Relaxed point defects in Ca2VClO4 (Pbcm)

Each is one defect in a periodic cell, named by the atoms that it adds and removes. Nearby atoms may have rearranged, and its site needn't be the most stable one. Unless it was free, the lattice is the bulk crystal's, which may come from another functional.

One O vacancy (Ca32Cl16O63V16), relaxed in r2SCAN:
127
Lattice="0 7.1297 -11.0361 0 0 22.0721 12.5814 -14.2595 11.0361" pbc="T T T"
O 0.265 5.289 -6.754
O 1.856 3.164 -5.727
Ca 3.946 1.84 -5.409
O 0.266 5.541 -4.016
Cl 3.122 2.269 -2.674
O 6.577 -1.605 -1.238
O 0.273 5.538 -1.23
O 1.984 0.581 -0.215
Ca 10.238 -5.286 0.126
V 5.564 -1.755 0.133
V 0.766 1.736 0.121
Ca 4.025 1.768 0.054
O 8.149 -3.99 0.445
O 4.548 -0.432 0.464
O 6.582 -1.888 1.501
O 0.303 5.208 1.485
Cl 3.101 1.498 2.829
Ca 11.751 -7.231 2.886
Cl 9.368 -5.712 2.901
Ca 7.222 -3.723 2.889
Cl 3.269 -2.113 2.887
Ca 5.449 -0.145 2.876
Ca 0.837 3.426 2.992
O 6.108 -5.435 4.274
O 6.559 -1.862 4.273
O 0.256 5.308 4.298
O 10.792 -7.535 5.348
O 8.15 -3.976 5.338
O 4.505 -0.405 5.317
O 1.838 3.167 5.344
V 7.123 -5.298 5.645
V 5.535 -1.722 5.636
Ca 3.94 1.843 5.629
V 11.827 -8.849 5.652
Ca 10.231 -5.292 5.673
Ca 2.418 -1.725 5.652
V 0.825 1.842 5.688
O 4.51 -3.042 5.949
O 8.15 -6.614 5.974
O 1.862 0.526 5.972
O 6.103 -5.163 7.011
O 6.548 -1.591 7.011
O 0.265 5.556 7.036
Ca 11.753 -10.455 8.416
Cl 9.578 -8.435 8.405
Ca 7.224 -6.883 8.398
Cl 9.391 -4.872 8.417
Ca 5.455 -3.314 8.378
Cl 3.277 -1.308 8.41
Ca 0.918 0.252 8.423
Cl 3.089 2.256 8.403
O 12.377 -12.279 9.772
O 6.131 -5.151 9.795
O 6.51 -1.636 9.805
O 0.274 5.577 9.808
O 10.774 -10.165 10.835
O 8.183 -6.616 10.843
O 4.416 -3.069 10.882
O 1.866 0.523 10.857
Ca 8.729 -8.868 11.166
V 11.838 -8.882 11.173
V 7.16 -5.297 11.161
Ca 10.265 -5.29 11.175
V 5.493 -1.77 11.174
Ca 2.396 -1.715 11.162
V 0.841 1.849 11.174
Ca 3.949 1.831 11.159
O 10.838 -7.548 11.515
O 8.184 -3.98 11.489
O 4.492 -0.43 11.484
O 1.862 3.173 11.476
O 6.139 -5.445 12.523
O 6.52 -1.904 12.535
O 0.274 5.297 12.54
O 12.417 -12.463 12.602
Cl 9.591 -9.285 13.935
Ca 11.752 -7.271 13.923
Cl 9.392 -5.717 13.928
Ca 7.217 -3.721 13.931
Cl 3.219 -2.137 13.904
Ca 5.44 -0.157 13.919
Cl 3.098 1.439 13.914
Ca 0.916 3.444 13.928
O 6.101 -5.432 15.309
O 6.553 -1.866 15.31
O 12.366 -12.555 15.373
O 10.783 -7.529 16.4
O 8.143 -3.978 16.366
O 4.507 -0.413 16.35
Ca 8.712 -8.858 16.689
V 11.822 -8.837 16.71
V 7.114 -5.297 16.683
Ca 10.23 -5.285 16.69
Ca 2.423 -1.716 16.687
V 5.536 -1.729 16.677
V 0.832 1.843 16.671
O 10.809 -10.169 17.015
O 8.14 -6.615 16.999
O 4.505 -3.047 16.985
O 1.865 0.528 16.991
O 6.09 -5.163 18.048
O 6.553 -1.596 18.048
O 12.401 -12.284 18.098
Ca 7.189 -6.888 19.449
Cl 9.36 -4.873 19.435
Ca 5.453 -3.317 19.438
Cl 3.299 -1.308 19.436
Ca 0.942 0.286 19.444
Ca 11.749 -10.421 19.47
Cl 9.544 -8.453 19.456
O 12.394 -12.285 20.85
O 6.096 -5.169 20.831
O 10.826 -10.159 21.889
O 8.135 -6.63 21.876
O 4.522 -3.058 21.884
Ca 8.71 -8.862 22.214
V 11.834 -8.824 22.212
V 7.117 -5.306 22.199
Ca 2.434 -1.687 22.2
O 10.779 -7.53 22.549
O 12.405 -12.543 23.58
O 6.1 -5.445 23.567
Cl 9.561 -9.271 24.967
O 12.391 -12.56 26.344
Ca 8.718 -8.861 27.719
O 10.801 -10.172 28.027
O 12.398 -12.277 29.074
